Relaxed structures from a DFT study of Cu on Si's site at the Si core of the basal 90° Shockley partial in SiC (P63mc)

They can include metastable forms and reference structures, such as a clean host or a free molecule. Learned potentials proposed many of the starting structures, and made any amorphous part.

The defect in the dipole's cell (C448CuSi447, net moment 1 μB), relaxed in r2SCAN:
896
Lattice="19.5527 -20.1928 -1.5565 17.7566 20.1928 1.5522 0 0 12.3107" pbc="T T T"
Si 8.973 -2.386 -0.185
C 8.889 -5.503 -0.064
C 17.572 -17.964 -0.018
Si 19.365 -17.343 -0.012
C 19.453 -15.449 -0.012
Si 15.937 -14.793 -0.014
Si 21.242 -14.825 -0.013
C 15.971 -12.902 -0.013
C 21.283 -12.922 -0.014
Si 14.207 -12.27 -0.014
Si 19.512 -12.288 -0.013
Si 24.852 -12.312 -0.02
C 14.205 -10.397 -0.014
C 19.52 -10.396 -0.012
C 24.865 -10.401 -0.014
Si 12.43 -9.788 -0.016
Si 17.742 -9.765 -0.012
Si 23.083 -9.758 -0.012
Si 28.432 -9.762 -0.016
C 12.412 -7.914 -0.02
C 17.721 -7.872 -0.01
C 23.075 -7.847 -0.008
C 28.44 -7.833 -0.009
Si 8.883 -7.352 -0.037
Si 14.171 -7.281 -0.013
Si 19.49 -7.242 -0.008
Si 24.857 -7.203 -0.007
Si 30.23 -7.202 -0.016
C 14.13 -5.404 -0.008
C 19.437 -5.351 -0.005
C 24.829 -5.291 -0.001
C 30.252 -5.283 -0.019
Si 10.644 -4.886 -0.019
Si 5.407 -4.812 -0.022
Si 15.875 -4.748 -0.005
Si 21.203 -4.709 -0.005
Si 32.071 -4.683 -0.012
Si 26.62 -4.623 0.024
C 10.652 -3.055 -0.009
C 5.488 -2.926 -0.02
C 15.775 -2.856 0.004
C 21.091 -2.813 -0.004
C 32.144 -2.775 -0.017
Si 13.99 -2.253 0.005
Si 3.787 -2.238 0.009
Si 19.271 -2.201 0
Si 24.68 -2.136 0.019
Si 30.349 -2.099 -0.03
C 13.788 -0.366 0.029
C 19.068 -0.315 0.005
C 24.37 -0.254 -0.005
C 36.001 -0.302 -0.006
C 26.568 -2.694 0.078
C 4.052 -0.346 0.07
Si 5.93 0.243 0.122
Si 11.993 0.229 0.072
Cu 27.32 0.456 0.237
Si 9.406 0.204 1.202
C 8.071 -3.027 1.362
C 8.969 2.095 1.413
C 20.228 -17.98 1.53
C 22.118 -15.467 1.528
C 16.804 -15.431 1.524
Si 23.919 -14.853 1.521
Si 18.582 -14.808 1.525
C 13.327 -12.877 1.525
C 18.623 -12.912 1.525
C 23.953 -12.941 1.521
Si 16.857 -12.28 1.525
Si 22.178 -12.297 1.525
C 11.55 -10.408 1.524
C 16.86 -10.396 1.526
C 22.19 -10.397 1.527
C 27.539 -10.411 1.522
Si 9.773 -9.806 1.521
Si 15.085 -9.774 1.526
Si 20.408 -9.763 1.528
Si 25.76 -9.758 1.525
C 9.765 -7.941 1.509
C 15.063 -7.891 1.525
C 20.391 -7.863 1.531
C 25.76 -7.836 1.531
Si 11.529 -7.323 1.524
Si 16.824 -7.256 1.529
Si 22.167 -7.229 1.531
Si 27.546 -7.189 1.535
C 6.255 -5.456 1.514
C 11.509 -5.462 1.529
C 16.773 -5.37 1.533
C 22.119 -5.333 1.535
C 27.548 -5.27 1.547
Si 8.028 -4.876 1.456
Si 13.242 -4.785 1.53
Si 18.528 -4.727 1.534
Si 23.893 -4.683 1.536
Si 29.368 -4.644 1.531
C 2.885 -2.871 1.54
C 13.168 -2.895 1.543
C 18.416 -2.833 1.538
C 23.784 -2.785 1.539
C 29.419 -2.737 1.53
Si 6.371 -2.358 1.525
Si 11.396 -2.31 1.527
Si 16.613 -2.217 1.544
Si 21.948 -2.183 1.538
Si 33.101 -2.168 1.525
C 1.34 -0.317 1.549
C 21.721 -0.297 1.535
C 33.339 -0.276 1.498
Si 19.909 0.327 1.543
Si 35.146 0.338 1.522
Si 29.82 0.434 1.512
Si 25.112 0.503 1.504
C 3.351 2.193 1.549
C 19.74 2.219 1.545
C 30.064 2.31 1.548
Si 5.181 2.795 1.543
Si 10.754 2.757 1.515
Si 16.159 2.822 1.547
Si 21.484 2.865 1.544
Si 31.845 2.899 1.537
C 5.248 4.696 1.535
C 10.69 4.659 1.531
C 16.072 4.712 1.543
C 21.404 4.747 1.545
C 31.919 4.785 1.538
Si 7.056 5.306 1.508
Si 12.471 5.316 1.54
Si 17.842 5.355 1.543
Si 23.157 5.396 1.548
Si 28.431 5.458 1.541
C 7.077 7.228 1.526
C 12.445 7.227 1.541
C 17.8 7.25 1.543
C 23.123 7.276 1.544
C 28.427 7.324 1.539
Si 10.655 7.854 1.538
Si 16.014 7.87 1.543
Si 21.346 7.885 1.543
Si 26.654 7.916 1.543
C 10.658 9.772 1.542
C 16.007 9.765 1.543
C 21.33 9.763 1.541
C 26.645 9.777 1.536
Si 14.229 10.404 1.543
Si 19.559 10.395 1.543
Si 24.868 10.383 1.538
C 14.249 12.311 1.546
C 19.571 12.286 1.543
C 24.865 12.251 1.533
Si 16.038 12.931 1.546
Si 21.346 12.898 1.541
C 16.091 14.826 1.548
C 21.387 14.78 1.542
Si 17.887 15.451 1.548
Si 27.606 -2.083 1.619
C 11.157 -0.42 1.593
C 16.398 -0.331 1.561
Si 3.148 0.302 1.566
Si 14.575 0.285 1.585
C 14.387 2.178 1.551
C 24.969 2.329 1.559
Si 26.717 2.951 1.58
C 26.675 4.828 1.566
C 17.998 17.347 1.554
Si 16.248 17.996 1.551
C 6.744 -0.523 1.758
C 27.978 -0.25 1.879
C 8.277 -0.527 2.471
Si 8.807 -2.357 2.905
Si 8.882 -7.339 3.043
C 8.877 -5.478 3.019
Si 10.617 -4.83 3.049
C 24.417 -0.258 3.039
C 30.755 -0.232 2.993
Si 32.524 0.368 3.038
Si 7.942 2.718 2.971
C 7.955 4.641 3.026
C 17.57 -17.963 3.06
Si 19.362 -17.341 3.065
C 19.451 -15.448 3.064
Si 15.95 -14.779 3.064
Si 21.24 -14.824 3.064
C 15.978 -12.894 3.065
C 21.282 -12.922 3.064
Si 14.209 -12.274 3.066
Si 19.511 -12.288 3.065
Si 24.854 -12.314 3.058
C 14.207 -10.401 3.065
C 19.52 -10.396 3.067
C 24.866 -10.402 3.064
Si 12.432 -9.792 3.062
Si 17.742 -9.766 3.066
Si 23.083 -9.76 3.066
Si 28.432 -9.761 3.064
C 12.418 -7.924 3.058
C 17.72 -7.873 3.068
C 23.074 -7.85 3.07
C 28.439 -7.832 3.073
Si 14.173 -7.282 3.063
Si 19.489 -7.243 3.07
Si 24.855 -7.206 3.071
Si 30.23 -7.202 3.073
C 14.133 -5.404 3.065
C 19.435 -5.353 3.073
C 24.825 -5.299 3.074
C 30.253 -5.282 3.08
Si 5.407 -4.818 3.064
Si 15.875 -4.745 3.072
Si 21.2 -4.711 3.074
Si 32.077 -4.689 3.072
Si 26.613 -4.632 3.081
C 5.494 -2.94 3.072
C 10.575 -2.935 3.057
C 15.772 -2.852 3.08
C 21.085 -2.817 3.076
C 32.161 -2.791 3.075
C 26.548 -2.71 3.093
Si 3.782 -2.248 3.079
Si 13.981 -2.247 3.087
Si 19.268 -2.201 3.078
Si 24.678 -2.147 3.064
Si 30.382 -2.1 3.063
C 3.97 -0.35 3.108
C 13.703 -0.365 3.141
C 19.058 -0.316 3.075
C 35.993 -0.301 3.069
Si 5.764 0.24 3.145
Si 0.497 0.321 3.09
Si 17.254 0.311 3.087
Si 22.552 0.359 3.064
C 6.068 2.13 3.066
C 11.665 2.12 3.087
C 17.078 2.204 3.083
C 22.372 2.243 3.083
C 32.699 2.26 3.069
Si 2.484 2.829 3.091
Si 13.457 2.783 3.091
Si 18.833 2.843 3.08
Si 24.097 2.913 3.109
Si 34.477 2.871 3.071
Si 29.28 3.009 3.096
C 13.38 4.681 3.081
C 18.746 4.729 3.081
C 24.043 4.785 3.092
C 29.303 4.86 3.081
Si 9.76 5.278 3.065
Si 15.16 5.335 3.083
Si 20.506 5.372 3.082
Si 25.794 5.437 3.097
Si 31.072 5.442 3.078
C 9.759 7.207 3.075
C 15.123 7.239 3.082
C 20.465 7.261 3.081
C 25.773 7.307 3.085
Si 7.978 7.862 3.069
Si 13.334 7.861 3.082
Si 18.685 7.878 3.081
Si 23.998 7.901 3.081
Si 29.311 7.921 3.078
C 13.331 9.768 3.082
C 18.673 9.765 3.081
C 23.984 9.768 3.077
Si 11.552 10.42 3.081
Si 16.898 10.4 3.082
Si 22.212 10.389 3.079
C 11.566 12.345 3.084
C 16.917 12.298 3.083
C 22.216 12.27 3.079
Si 18.698 12.918 3.083
Si 23.99 12.869 3.072
Si 13.363 12.955 3.083
C 18.75 14.808 3.085
C 13.404 14.857 3.084
Si 20.536 15.427 3.083
Si 15.215 15.471 3.086
C 15.316 17.37 3.087
Si 18.906 17.979 3.093
Si 11.823 0.22 3.188
C 27.54 2.381 3.165
Si 27.856 0.571 3.534
Si 8.339 0.213 4.293
C 8.056 -3.006 4.495
Si 29.963 0.547 4.495
C 8.797 2.081 4.502
C 20.227 -17.978 4.604
Si 22.034 -17.36 4.608
C 22.118 -15.465 4.602
C 16.805 -15.433 4.603
Si 23.918 -14.851 4.596
Si 18.584 -14.809 4.605
C 13.323 -12.885 4.604
C 18.623 -12.912 4.605
C 23.953 -12.94 4.597
Si 16.857 -12.279 4.605
Si 22.178 -12.297 4.602
C 11.55 -10.406 4.601
C 16.86 -10.396 4.606
C 22.19 -10.397 4.605
C 27.538 -10.412 4.599
Si 9.774 -9.806 4.595
Si 15.085 -9.772 4.603
Si 20.408 -9.762 4.606
Si 25.76 -9.757 4.604
C 9.765 -7.942 4.582
C 15.062 -7.888 4.604
C 20.391 -7.862 4.608
C 25.759 -7.834 4.61
Si 11.528 -7.32 4.588
Si 16.824 -7.255 4.607
Si 22.168 -7.227 4.609
Si 27.543 -7.183 4.614
C 6.256 -5.462 4.596
C 11.507 -5.456 4.582
C 16.772 -5.369 4.611
C 22.122 -5.329 4.613
C 27.531 -5.251 4.627
Si 8.019 -4.867 4.555
Si 13.248 -4.796 4.604
Si 18.527 -4.726 4.613
Si 23.9 -4.678 4.615
Si 29.332 -4.604 4.609
C 2.887 -2.865 4.62
C 13.183 -2.916 4.615
C 18.414 -2.833 4.617
C 23.802 -2.774 4.614
C 29.325 -2.628 4.606
Si 11.416 -2.363 4.627
Si 6.375 -2.299 4.608
Si 16.614 -2.216 4.62
Si 21.95 -2.179 4.613
Si 33.116 -2.171 4.603
C 1.354 -0.317 4.638
C 16.412 -0.33 4.626
C 21.698 -0.296 4.592
C 33.342 -0.278 4.59
Si 14.6 0.287 4.642
Si 19.896 0.327 4.608
Si 35.147 0.339 4.607
Si 25.114 0.383 4.638
C 3.365 2.188 4.633
C 14.403 2.18 4.624
C 19.728 2.219 4.618
C 24.964 2.281 4.643
C 30.147 2.398 4.621
Si 10.685 2.684 4.599
Si 5.201 2.781 4.627
Si 16.167 2.825 4.622
Si 21.47 2.865 4.62
Si 31.894 2.942 4.615
C 10.657 4.619 4.611
C 5.255 4.686 4.615
C 16.076 4.714 4.62
C 21.399 4.749 4.619
C 26.663 4.84 4.646
C 31.942 4.814 4.616
Si 7.063 5.293 4.588
Si 12.454 5.296 4.617
Si 17.844 5.356 4.62
Si 23.147 5.411 4.621
Si 28.428 5.453 4.628
C 7.08 7.22 4.604
C 12.437 7.215 4.618
C 17.801 7.251 4.62
C 23.118 7.286 4.618
C 28.427 7.321 4.62
Si 10.653 7.854 4.614
Si 16.015 7.871 4.62
Si 21.342 7.888 4.619
Si 26.652 7.916 4.621
C 10.657 9.772 4.618
C 16.007 9.766 4.62
C 21.328 9.766 4.619
C 26.644 9.776 4.612
Si 14.229 10.406 4.62
Si 19.557 10.396 4.62
Si 24.869 10.385 4.615
C 14.249 12.313 4.621
C 19.57 12.286 4.621
C 24.866 12.256 4.61
Si 16.038 12.932 4.622
Si 21.345 12.898 4.619
C 16.091 14.827 4.623
C 21.386 14.779 4.62
Si 17.887 15.452 4.624
C 17.997 17.35 4.63
Si 16.245 17.996 4.626
Si 27.369 -2.069 4.678
C 6.593 -0.403 4.687
Si 3.175 0.297 4.665
Si 26.673 2.983 4.676
C 11.027 -0.533 4.837
C 26.866 -0.241 4.844
C 9.484 -0.554 5.513
Si 8.974 -2.386 5.97
C 17.579 -17.964 6.138
Si 19.368 -17.342 6.144
C 19.455 -15.449 6.143
Si 15.94 -14.793 6.141
Si 21.243 -14.825 6.143
C 15.971 -12.902 6.142
C 21.283 -12.922 6.142
Si 14.207 -12.271 6.141
Si 19.512 -12.288 6.143
Si 24.852 -12.312 6.136
C 14.205 -10.398 6.141
C 19.52 -10.396 6.144
C 24.865 -10.401 6.142
Si 12.43 -9.786 6.139
Si 17.743 -9.764 6.144
Si 23.083 -9.759 6.144
Si 28.433 -9.764 6.139
C 12.412 -7.913 6.135
C 17.72 -7.872 6.145
C 23.074 -7.848 6.148
C 28.441 -7.836 6.146
Si 8.882 -7.352 6.119
Si 14.171 -7.28 6.143
Si 19.489 -7.241 6.148
Si 24.856 -7.203 6.15
Si 30.233 -7.207 6.137
C 8.889 -5.503 6.091
C 14.131 -5.403 6.147
C 30.258 -5.29 6.132
Si 10.644 -4.886 6.136
Si 5.406 -4.812 6.133
Si 32.078 -4.689 6.142
C 10.653 -3.055 6.147
C 5.488 -2.926 6.136
C 32.16 -2.785 6.136
Si 30.374 -2.107 6.124
C 24.229 -0.265 6.129
C 36 -0.302 6.143
C 30.664 -0.218 6.076
Si 22.489 0.35 6.146
Si 32.501 0.372 6.12
C 11.693 2.121 6.143
Si 7.953 2.722 6.09
C 7.958 4.644 6.125
Si 9.76 5.282 6.145
Si 7.978 7.861 6.146
C 19.436 -5.351 6.151
C 24.826 -5.292 6.157
Si 15.875 -4.747 6.151
Si 21.2 -4.708 6.152
Si 26.616 -4.625 6.188
C 15.777 -2.855 6.159
C 21.085 -2.812 6.153
C 26.559 -2.695 6.248
Si 13.991 -2.253 6.16
Si 3.786 -2.238 6.165
Si 19.267 -2.198 6.156
Si 24.642 -2.122 6.181
C 13.79 -0.365 6.185
C 4.051 -0.346 6.225
C 19.059 -0.312 6.158
Si 11.994 0.229 6.228
Si 0.492 0.323 6.163
Si 17.246 0.311 6.169
C 6.098 2.139 6.183
C 17.073 2.204 6.164
C 22.348 2.245 6.156
C 32.702 2.259 6.15
C 27.514 2.358 6.221
Si 13.47 2.794 6.154
Si 18.83 2.841 6.161
Si 24.066 2.937 6.159
Si 34.482 2.869 6.154
Si 29.27 2.952 6.171
C 13.385 4.688 6.156
C 18.745 4.728 6.16
C 24.03 4.804 6.156
C 29.294 4.825 6.164
Si 15.164 5.338 6.158
Si 20.505 5.372 6.16
Si 31.065 5.429 6.156
Si 25.783 5.45 6.174
C 9.759 7.21 6.152
C 15.126 7.24 6.158
C 20.466 7.261 6.159
C 25.769 7.316 6.162
Si 13.335 7.86 6.156
Si 18.685 7.878 6.16
Si 23.994 7.904 6.159
Si 29.311 7.925 6.156
C 13.334 9.766 6.157
C 18.672 9.765 6.159
C 23.983 9.771 6.154
Si 11.555 10.415 6.157
Si 16.898 10.4 6.159
Si 22.211 10.39 6.157
C 11.572 12.333 6.16
C 16.917 12.299 6.16
C 22.216 12.27 6.157
Si 18.698 12.919 6.16
Si 23.99 12.866 6.151
Si 13.366 12.951 6.161
C 18.75 14.81 6.162
C 13.412 14.851 6.163
Si 20.536 15.43 6.162
Si 15.219 15.468 6.163
C 15.325 17.367 6.165
Si 18.908 17.98 6.172
Si 5.93 0.243 6.277
Si 27.164 0.543 6.538
Si 9.407 0.204 7.357
C 8.07 -3.027 7.517
Si 8.028 -4.876 7.611
Si 25.075 0.538 7.585
C 8.969 2.095 7.568
C 20.228 -17.98 7.687
C 22.119 -15.467 7.683
C 16.807 -15.431 7.679
Si 23.919 -14.853 7.677
Si 18.584 -14.808 7.68
C 13.327 -12.878 7.68
C 18.623 -12.912 7.681
C 23.953 -12.941 7.676
Si 16.857 -12.28 7.68
Si 22.178 -12.297 7.68
C 11.55 -10.405 7.678
C 16.86 -10.396 7.681
C 22.19 -10.396 7.683
C 27.54 -10.411 7.678
Si 9.773 -9.805 7.676
Si 15.085 -9.773 7.68
Si 20.408 -9.763 7.684
Si 25.76 -9.758 7.681
C 9.764 -7.94 7.665
C 15.063 -7.89 7.68
C 20.391 -7.863 7.686
C 25.761 -7.836 7.686
Si 11.529 -7.323 7.68
Si 16.824 -7.255 7.685
Si 22.166 -7.228 7.687
Si 27.549 -7.193 7.689
C 6.255 -5.455 7.67
C 11.509 -5.462 7.684
C 16.773 -5.369 7.689
C 22.117 -5.332 7.691
C 27.557 -5.277 7.7
Si 13.242 -4.785 7.685
Si 18.528 -4.725 7.691
Si 23.891 -4.678 7.695
Si 29.383 -4.659 7.686
C 2.884 -2.87 7.695
C 13.169 -2.894 7.698
C 18.416 -2.831 7.697
C 23.773 -2.784 7.702
C 29.455 -2.763 7.684
Si 6.371 -2.358 7.681
Si 11.396 -2.31 7.682
Si 16.614 -2.216 7.701
Si 21.94 -2.175 7.697
Si 33.113 -2.173 7.68
C 11.157 -0.42 7.748
C 1.337 -0.317 7.704
C 16.401 -0.33 7.72
C 21.688 -0.293 7.697
C 33.358 -0.28 7.655
Si 3.147 0.302 7.721
Si 14.576 0.285 7.742
Si 19.897 0.328 7.703
Si 35.157 0.337 7.678
Si 29.94 0.394 7.664
C 3.35 2.193 7.705
C 14.388 2.178 7.707
C 19.728 2.22 7.701
C 30.089 2.29 7.703
C 24.911 2.393 7.706
Si 5.18 2.795 7.699
Si 10.755 2.757 7.671
Si 16.16 2.821 7.704
Si 21.472 2.866 7.699
Si 31.861 2.897 7.693
Si 26.662 3.004 7.744
C 5.248 4.696 7.69
C 10.69 4.659 7.686
C 16.072 4.712 7.699
C 21.399 4.749 7.701
C 31.923 4.783 7.693
C 26.664 4.858 7.718
Si 7.056 5.306 7.663
Si 12.472 5.316 7.695
Si 17.843 5.354 7.7
Si 23.148 5.407 7.704
Si 28.427 5.465 7.697
C 7.077 7.228 7.682
C 12.445 7.226 7.696
C 17.801 7.25 7.699
C 23.119 7.285 7.699
C 28.426 7.329 7.694
Si 10.655 7.853 7.693
Si 16.015 7.87 7.698
Si 21.343 7.888 7.698
Si 26.651 7.922 7.698
C 10.658 9.771 7.696
C 16.007 9.765 7.698
C 21.328 9.766 7.697
C 26.644 9.782 7.69
Si 14.229 10.403 7.698
Si 19.557 10.396 7.698
Si 24.867 10.384 7.693
C 14.249 12.31 7.7
C 19.57 12.287 7.699
C 24.865 12.252 7.689
Si 16.038 12.931 7.7
Si 21.345 12.899 7.696
C 16.092 14.825 7.702
C 21.387 14.781 7.697
Si 17.887 15.451 7.703
C 17.999 17.347 7.708
Si 16.249 17.995 7.704
Si 27.663 -2.096 7.753
C 28.184 -0.245 7.843
C 6.744 -0.523 7.913
C 8.277 -0.527 8.626
Si 8.807 -2.357 9.06
Si 7.942 2.718 9.127
C 17.569 -17.963 9.219
Si 19.362 -17.341 9.223
C 19.451 -15.448 9.221
Si 15.949 -14.78 9.218
Si 21.24 -14.824 9.22
C 15.978 -12.895 9.22
C 21.281 -12.922 9.219
Si 14.21 -12.272 9.22
Si 19.51 -12.288 9.221
Si 24.855 -12.314 9.213
C 14.208 -10.4 9.22
C 19.52 -10.396 9.222
C 24.866 -10.402 9.219
Si 12.432 -9.792 9.217
Si 17.742 -9.766 9.222
Si 23.084 -9.759 9.222
Si 28.433 -9.763 9.22
C 12.418 -7.923 9.214
C 17.72 -7.873 9.223
C 23.075 -7.848 9.225
C 28.441 -7.835 9.229
Si 8.882 -7.339 9.199
Si 14.173 -7.282 9.218
Si 19.489 -7.242 9.225
Si 24.857 -7.203 9.226
Si 30.233 -7.207 9.23
C 8.877 -5.479 9.174
C 14.133 -5.404 9.22
C 19.436 -5.351 9.229
C 24.83 -5.294 9.228
C 30.26 -5.292 9.238
Si 5.407 -4.818 9.219
Si 10.617 -4.83 9.204
Si 15.875 -4.745 9.228
Si 21.201 -4.708 9.231
Si 32.084 -4.696 9.228
Si 26.621 -4.629 9.226
C 5.493 -2.94 9.227
C 10.575 -2.935 9.212
C 15.772 -2.852 9.237
C 21.086 -2.814 9.238
C 32.178 -2.802 9.231
C 26.571 -2.704 9.218
Si 3.781 -2.248 9.235
Si 13.981 -2.247 9.243
Si 19.27 -2.2 9.238
Si 24.687 -2.114 9.206
Si 30.409 -2.113 9.222
C 19.064 -0.314 9.244
C 35.993 -0.301 9.231
C 24.387 -0.233 9.17
C 30.812 -0.249 9.168
Si 0.497 0.321 9.248
Si 17.258 0.312 9.25
Si 22.562 0.36 9.211
Si 32.556 0.363 9.206
C 6.067 2.13 9.222
C 11.666 2.12 9.242
C 17.079 2.204 9.242
C 22.358 2.247 9.239
C 32.711 2.257 9.226
Si 2.485 2.829 9.247
Si 13.457 2.783 9.246
Si 18.834 2.842 9.24
Si 34.484 2.872 9.228
Si 29.279 3.004 9.234
C 7.955 4.641 9.181
C 13.38 4.681 9.237
C 18.747 4.729 9.239
C 29.302 4.857 9.228
Si 9.76 5.278 9.22
Si 15.161 5.335 9.239
Si 20.507 5.373 9.24
Si 31.072 5.441 9.231
C 9.759 7.207 9.23
C 15.124 7.238 9.237
C 20.466 7.261 9.238
C 25.769 7.321 9.238
Si 7.978 7.861 9.225
Si 13.334 7.861 9.237
Si 18.686 7.878 9.237
Si 23.994 7.906 9.239
Si 29.312 7.924 9.233
C 13.332 9.767 9.238
C 18.672 9.765 9.237
C 23.982 9.772 9.234
Si 11.553 10.419 9.236
Si 16.898 10.4 9.237
Si 22.21 10.391 9.235
C 11.567 12.342 9.239
C 16.917 12.298 9.239
C 22.215 12.271 9.234
Si 18.698 12.919 9.238
Si 23.989 12.869 9.228
Si 13.364 12.952 9.238
C 18.75 14.808 9.241
C 13.408 14.851 9.239
Si 20.536 15.428 9.239
Si 15.218 15.468 9.241
C 15.324 17.366 9.242
Si 18.905 17.98 9.248
C 13.704 -0.365 9.298
C 3.969 -0.35 9.264
Si 5.763 0.24 9.301
Si 11.823 0.22 9.344
C 27.53 2.388 9.271
Si 24.074 2.936 9.253
C 24.032 4.806 9.252
Si 25.783 5.457 9.251
Si 27.87 0.571 9.52
Si 8.339 0.213 10.448
Si 29.943 0.547 10.618
C 9.765 -7.943 10.738
Si 11.528 -7.321 10.744
C 11.507 -5.456 10.737
Si 8.019 -4.867 10.71
C 8.056 -3.006 10.651
Si 25.172 0.406 10.741
C 8.796 2.081 10.658
Si 7.063 5.293 10.743
C 20.226 -17.979 10.761
Si 22.034 -17.36 10.765
C 22.118 -15.465 10.758
C 16.802 -15.433 10.758
Si 23.918 -14.851 10.751
Si 18.581 -14.81 10.76
C 13.326 -12.881 10.758
C 18.622 -12.913 10.76
C 23.953 -12.94 10.752
Si 16.857 -12.28 10.76
Si 22.178 -12.297 10.757
C 11.55 -10.407 10.756
C 16.86 -10.396 10.761
C 22.19 -10.396 10.76
C 27.539 -10.412 10.755
Si 9.774 -9.807 10.751
Si 15.085 -9.772 10.759
Si 20.409 -9.762 10.761
Si 25.76 -9.757 10.759
C 15.062 -7.888 10.759
C 20.393 -7.86 10.763
C 25.76 -7.834 10.764
Si 16.824 -7.255 10.762
Si 22.17 -7.225 10.764
Si 27.543 -7.182 10.767
C 6.256 -5.462 10.751
C 16.772 -5.37 10.766
C 22.127 -5.326 10.768
C 27.533 -5.251 10.776
Si 13.248 -4.797 10.759
Si 18.527 -4.727 10.768
Si 23.906 -4.671 10.767
Si 29.335 -4.605 10.761
C 2.887 -2.865 10.776
C 13.182 -2.916 10.77
C 18.414 -2.834 10.774
C 23.82 -2.764 10.767
C 29.332 -2.634 10.752
Si 11.415 -2.363 10.782
Si 6.374 -2.299 10.763
Si 16.614 -2.217 10.776
Si 21.965 -2.178 10.77
Si 33.116 -2.171 10.764
Si 27.385 -2.059 10.806
C 6.593 -0.403 10.842
C 1.354 -0.317 10.795
C 16.412 -0.331 10.784
C 21.741 -0.293 10.765
C 26.868 -0.264 10.757
C 33.342 -0.279 10.767
Si 3.175 0.297 10.821
Si 14.6 0.287 10.799
Si 19.917 0.328 10.776
Si 35.146 0.339 10.773
C 3.365 2.188 10.789
C 14.403 2.18 10.781
C 19.735 2.219 10.78
C 24.969 2.292 10.77
C 30.141 2.394 10.761
Si 10.685 2.684 10.755
Si 5.201 2.781 10.782
Si 16.167 2.825 10.779
Si 21.478 2.863 10.779
Si 31.889 2.938 10.765
Si 26.682 2.986 10.805
C 10.656 4.619 10.766
C 5.255 4.686 10.77
C 16.076 4.714 10.777
C 21.402 4.748 10.781
C 31.941 4.812 10.768
C 26.663 4.851 10.782
Si 12.454 5.296 10.772
Si 17.845 5.356 10.777
Si 23.151 5.41 10.785
Si 28.428 5.457 10.776
C 7.08 7.22 10.759
C 12.437 7.215 10.773
C 17.802 7.251 10.776
C 23.119 7.286 10.781
C 28.428 7.324 10.772
Si 10.653 7.854 10.77
Si 16.016 7.871 10.776
Si 21.343 7.888 10.778
Si 26.653 7.916 10.777
C 10.658 9.772 10.774
C 16.007 9.766 10.776
C 21.328 9.766 10.775
C 26.644 9.777 10.769
Si 14.229 10.405 10.776
Si 19.557 10.396 10.776
Si 24.869 10.385 10.771
C 14.249 12.313 10.778
C 19.57 12.286 10.776
C 24.866 12.256 10.766
Si 16.038 12.932 10.778
Si 21.345 12.898 10.774
C 16.091 14.826 10.78
C 21.386 14.779 10.776
Si 17.887 15.452 10.781
C 17.998 17.35 10.787
Si 16.246 17.996 10.784
C 11.027 -0.534 10.992
C 9.483 -0.554 11.668
C 30.589 -0.205 12.242
Si 7.953 2.722 12.246
Si 0.492 0.323 12.321
Si 17.25 0.311 12.326
Si 22.55 0.359 12.313
Si 32.465 0.377 12.283
C 6.098 2.139 12.338
C 11.692 2.121 12.298
C 17.077 2.203 12.321
C 22.376 2.245 12.318
C 32.688 2.26 12.307
C 27.525 2.429 12.326
Si 13.469 2.795 12.31
Si 18.834 2.84 12.318
Si 24.104 2.915 12.304
Si 34.473 2.868 12.311
Si 29.266 2.967 12.307
C 7.958 4.644 12.281
C 13.385 4.688 12.312
C 18.747 4.728 12.317
C 24.045 4.786 12.319
C 29.302 4.841 12.312
Si 9.76 5.282 12.3
Si 15.163 5.339 12.313
Si 20.507 5.371 12.317
Si 25.797 5.436 12.329
Si 31.068 5.435 12.308
C 9.759 7.21 12.307
C 15.125 7.24 12.314
C 20.466 7.26 12.316
C 25.774 7.307 12.319
Si 7.978 7.861 12.302
Si 13.335 7.86 12.311
Si 18.685 7.878 12.315
Si 23.999 7.901 12.317
Si 29.312 7.923 12.311
C 13.333 9.766 12.313
C 18.673 9.765 12.315
C 23.985 9.768 12.311
Si 11.554 10.415 12.314
Si 16.898 10.4 12.315
Si 22.212 10.389 12.313
C 11.572 12.333 12.319
C 16.917 12.298 12.317
C 22.216 12.269 12.312
Si 18.698 12.919 12.316
Si 23.99 12.866 12.307
Si 13.366 12.951 12.319
C 18.75 14.809 12.318
C 13.411 14.851 12.323
Si 20.536 15.43 12.317
Si 15.219 15.468 12.321
C 15.325 17.367 12.324
Si 18.908 17.98 12.329
